Relaxed structures: LaFBr2

A uniaxial stress strained LaFBr2 along [11-20]. Positive strain is tensile. Indices refer to the conventional cell of the ordered crystal (P63/mmc). The atoms and the rest of the lattice relaxed, so that the only stress is the imposed one.

LaFBr2 (P63/mmc), relaxed in BEEF-vdW (VASP):
{"group": "P6_3/mmc", "cell": {"a": 4.27, "c": 14.743}, "sites": [["Br", "4f", "1/3", "2/3", 0.6153], ["F", "2c", "1/3", "2/3", 0.25], ["La", "2b", 0, 0, 0.25]]}

LaFBr2 (P63/mmc), relaxed in r2SCAN+rVV10 (our DFT code):
{"group": "P6_3/mmc", "cell": {"a": 4.202, "c": 13.971}, "sites": [["Br", "4f", "1/3", "2/3", 0.6094], ["F", "2c", "1/3", "2/3", 0.25], ["La", "2b", 0, 0, 0.25]]}

LaFBr2 (P63/mmc), -1.5% uniaxial strain along [11-20], relaxed in HSE06+D3 (VASP):
{"group": "Cmcm", "cell": {"a": 4.142, "b": 7.335, "c": 14.358}, "sites": [["Br", "8f", 0, 0.3345, 0.6132], ["F", "4c", 0, 0.333, 0.25], ["La", "4c", 0, 0.0002, 0.25]]}

LaFBr2 (P63/mmc), -1.5% uniaxial strain along [11-20], relaxed in rVV10 (our DFT code):
{"group": "Cmcm", "cell": {"a": 4.179, "b": 7.4, "c": 13.886}, "sites": [["Br", "8f", 0, 0.3346, 0.6061], ["F", "4c", 0, 0.3325, 0.25], ["La", "4c", 0, 0.0001, 0.75]]}

LaFBr2 (P63/mmc), -1.5% uniaxial strain along [11-20], relaxed in r2SCAN+D3(BJ) (our DFT code):
{"group": "Cmcm", "cell": {"a": 4.145, "b": 7.338, "c": 14.08}, "sites": [["Br", "8f", 0, 0.3346, 0.6099], ["F", "4c", 0, 0.3326, 0.25], ["La", "4c", 0, 0.0002, 0.75]]}

LaFBr2 (P63/mmc), -1.5% uniaxial strain along [11-20], relaxed in r2SCAN+rVV10 (our DFT code):
{"group": "Cmcm", "cell": {"a": 4.139, "b": 7.328, "c": 14.011}, "sites": [["Br", "8f", 0, 0.3361, 0.6092], ["F", "4c", 0, 0.3309, 0.25], ["La", "4c", 0, 0.0018, 0.75]]}

LaFBr2 (P63/mmc), -1.5% uniaxial strain along [11-20], relaxed in PBEsol+D3(BJ) (SIESTA) (doubtful: it relaxed to a cell whose proportions differ from the given one's by over 8%):
{"group": "Cmcm", "cell": {"a": 4.09, "b": 7.242, "c": 13.081}, "sites": [["Br", "8f", 0, 0.3349, 0.6013], ["F", "4c", 0, 0.3314, 0.25], ["La", "4c", 0, 0.0009, 0.75]]}

LaFBr2 (P63/mmc), -0.75% uniaxial strain along [11-20], relaxed in HSE06+D3 (VASP):
{"group": "Cmcm", "cell": {"a": 4.174, "b": 7.31, "c": 14.336}, "sites": [["Br", "8f", 0, 0.3331, 0.6133], ["F", "4c", 0, 0.334, 0.25], ["La", "4c", 0, 0.001, 0.25]]}

LaFBr2 (P63/mmc), -0.75% uniaxial strain along [11-20], relaxed in rVV10 (our DFT code):
{"group": "Cmcm", "cell": {"a": 4.211, "b": 7.374, "c": 13.863}, "sites": [["Br", "8f", 0, 0.334, 0.6061], ["F", "4c", 0, 0.3329, 0.25], ["La", "4c", 0, 0.0001, 0.75]]}

LaFBr2 (P63/mmc), -0.75% uniaxial strain along [11-20], relaxed in r2SCAN+D3(BJ) (our DFT code):
{"group": "Cmcm", "cell": {"a": 4.177, "b": 7.313, "c": 14.06}, "sites": [["Br", "8f", 0, 0.3338, 0.61], ["F", "4c", 0, 0.3331, 0.25], ["La", "4c", 0, 0.0001, 0.25]]}

LaFBr2 (P63/mmc), -0.75% uniaxial strain along [11-20], relaxed in r2SCAN+rVV10 (our DFT code):
{"group": "Cmcm", "cell": {"a": 4.171, "b": 7.303, "c": 13.992}, "sites": [["Br", "8f", 0, 0.3344, 0.6093], ["F", "4c", 0, 0.3324, 0.25], ["La", "4c", 0, 0.0006, 0.75]]}

LaFBr2 (P63/mmc), -0.75% uniaxial strain along [11-20], relaxed in PBEsol+D3(BJ) (SIESTA) (doubtful: it relaxed to a cell whose proportions differ from the given one's by over 8%):
{"group": "Cmcm", "cell": {"a": 4.121, "b": 7.219, "c": 13.058}, "sites": [["Br", "8f", 0, 0.3346, 0.6014], ["F", "4c", 0, 0.3318, 0.25], ["La", "4c", 0, 0.0011, 0.75]]}

LaFBr2 (P63/mmc), +0.75% uniaxial strain along [11-20], relaxed in rVV10 (our DFT code):
{"group": "Cmcm", "cell": {"a": 4.275, "b": 7.325, "c": 13.815}, "sites": [["Br", "8f", 0, 0.3327, 0.1062], ["F", "4c", 0, 0.3337, 0.75], ["La", "4c", 0, 0.0001, 0.75]]}

LaFBr2 (P63/mmc), +0.75% uniaxial strain along [11-20], relaxed in r2SCAN+D3(BJ) (our DFT code):
{"group": "Cmcm", "cell": {"a": 4.24, "b": 7.265, "c": 14.021}, "sites": [["Br", "8f", 0, 0.3321, 0.1102], ["F", "4c", 0, 0.3342, 0.75], ["La", "4c", 0, 0.0007, 0.75]]}

LaFBr2 (P63/mmc), +0.75% uniaxial strain along [11-20], relaxed in r2SCAN+rVV10 (our DFT code):
{"group": "Cmcm", "cell": {"a": 4.234, "b": 7.255, "c": 13.948}, "sites": [["Br", "8f", 0, 0.3323, 0.1094], ["F", "4c", 0, 0.3341, 0.75], ["La", "4c", 0, 0.0006, 0.75]]}

LaFBr2 (P63/mmc), +0.75% uniaxial strain along [11-20], relaxed in PBEsol+D3(BJ) (SIESTA) (doubtful: it relaxed to a cell whose proportions differ from the given one's by over 8%):
{"group": "Cmcm", "cell": {"a": 4.183, "b": 7.169, "c": 13.011}, "sites": [["Br", "8f", 0, 0.3323, 0.1015], ["F", "4c", 0, 0.3345, 0.75], ["La", "4c", 0, 0.0006, 0.75]]}

LaFBr2 (P63/mmc), +1.5% uniaxial strain along [11-20], relaxed in rVV10 (our DFT code):
{"group": "Cmcm", "cell": {"a": 4.307, "b": 7.302, "c": 13.791}, "sites": [["Br", "8f", 0, 0.3318, 0.1063], ["F", "4c", 0, 0.3345, 0.75], ["La", "4c", 0, 0.0006, 0.75]]}

LaFBr2 (P63/mmc), +1.5% uniaxial strain along [11-20], relaxed in r2SCAN+D3(BJ) (our DFT code):
{"group": "Cmcm", "cell": {"a": 4.271, "b": 7.243, "c": 13.998}, "sites": [["Br", "8f", 0, 0.3318, 0.1102], ["F", "4c", 0, 0.3343, 0.75], ["La", "4c", 0, 0.0006, 0.75]]}

LaFBr2 (P63/mmc), +1.5% uniaxial strain along [11-20], relaxed in BEEF-vdW (VASP):
{"group": "Cmcm", "cell": {"a": 4.335, "b": 7.346, "c": 14.705}, "sites": [["Br", "8f", 0, 0.3318, 0.1154], ["F", "4c", 0, 0.3335, 0.75], ["La", "4c", 0, 0, 0.25]]}

LaFBr2 (P63/mmc), +1.5% uniaxial strain along [11-20], relaxed in LDA (Quantum ESPRESSO):
{"group": "Cmcm", "cell": {"a": 4.195, "b": 7.115, "c": 13.495}, "sites": [["Br", "8f", 0, 0.3324, 0.1075], ["F", "4c", 0, 0.3343, 0.75], ["La", "4c", 0, 0.0003, 0.75]]}

LaFBr2 (P63/mmc), +1.5% uniaxial strain along [11-20], relaxed in r2SCAN+rVV10 (our DFT code):
{"group": "Cmcm", "cell": {"a": 4.265, "b": 7.232, "c": 13.927}, "sites": [["Br", "8f", 0, 0.332, 0.1095], ["F", "4c", 0, 0.3342, 0.75], ["La", "4c", 0, 0.0005, 0.75]]}

LaFBr2 (P63/mmc), +1.5% uniaxial strain along [11-20], relaxed in PBEsol+D3(BJ) (SIESTA) (doubtful: it relaxed to a cell whose proportions differ from the given one's by over 8%):
{"group": "Cmcm", "cell": {"a": 4.215, "b": 7.151, "c": 12.983}, "sites": [["Br", "8f", 0, 0.3308, 0.1015], ["F", "4c", 0, 0.3363, 0.75], ["La", "4c", 0, 0.0026, 0.75]]}

LaFBr2 (P63/mmc), +1.5% uniaxial strain along [11-20], other dimensions held, relaxed in HSE06+D3 (VASP):
{"group": "Cmcm", "cell": {"a": 4.269, "b": 7.284, "c": 14.332}, "sites": [["Br", "8f", 0, 0.3306, 0.1143], ["F", "4c", 0, 0.3354, 0.75], ["La", "4c", 0, 0.0021, 0.75]]}

LaFBr2 (P63/mmc), +1.5% uniaxial strain along [11-20], other dimensions held, relaxed in rVV10 (our DFT code):
{"group": "Cmcm", "cell": {"a": 4.307, "b": 7.349, "c": 13.839}, "sites": [["Br", "8f", 0, 0.3325, 0.107], ["F", "4c", 0, 0.3338, 0.75], ["La", "4c", 0, 0.0002, 0.75]]}

LaFBr2 (P63/mmc), +1.5% uniaxial strain along [11-20], other dimensions held, relaxed in r2SCAN+D3(BJ) (our DFT code):
{"group": "Cmcm", "cell": {"a": 4.271, "b": 7.289, "c": 14.039}, "sites": [["Br", "8f", 0, 0.3314, 0.1109], ["F", "4c", 0, 0.3347, 0.75], ["La", "4c", 0, 0.0011, 0.75]]}

LaFBr2 (P63/mmc), +1.5% uniaxial strain along [11-20], other dimensions held, relaxed in r2SCAN+rVV10 (our DFT code):
{"group": "Cmcm", "cell": {"a": 4.265, "b": 7.279, "c": 13.971}, "sites": [["Br", "8f", 0, 0.3317, 0.1102], ["F", "4c", 0, 0.3345, 0.75], ["La", "4c", 0, 0.0011, 0.75]]}

LaFBr2 (P63/mmc), +1.5% uniaxial strain along [11-20], other dimensions held, relaxed in PBEsol+D3(BJ) (SIESTA) (doubtful: it relaxed to a cell whose proportions differ from the given one's by over 8%):
{"group": "Cmcm", "cell": {"a": 4.215, "b": 7.192, "c": 13.035}, "sites": [["Br", "8f", 0, 0.3311, 0.1022], ["F", "4c", 0, 0.3358, 0.75], ["La", "4c", 0, 0.0025, 0.75]]}
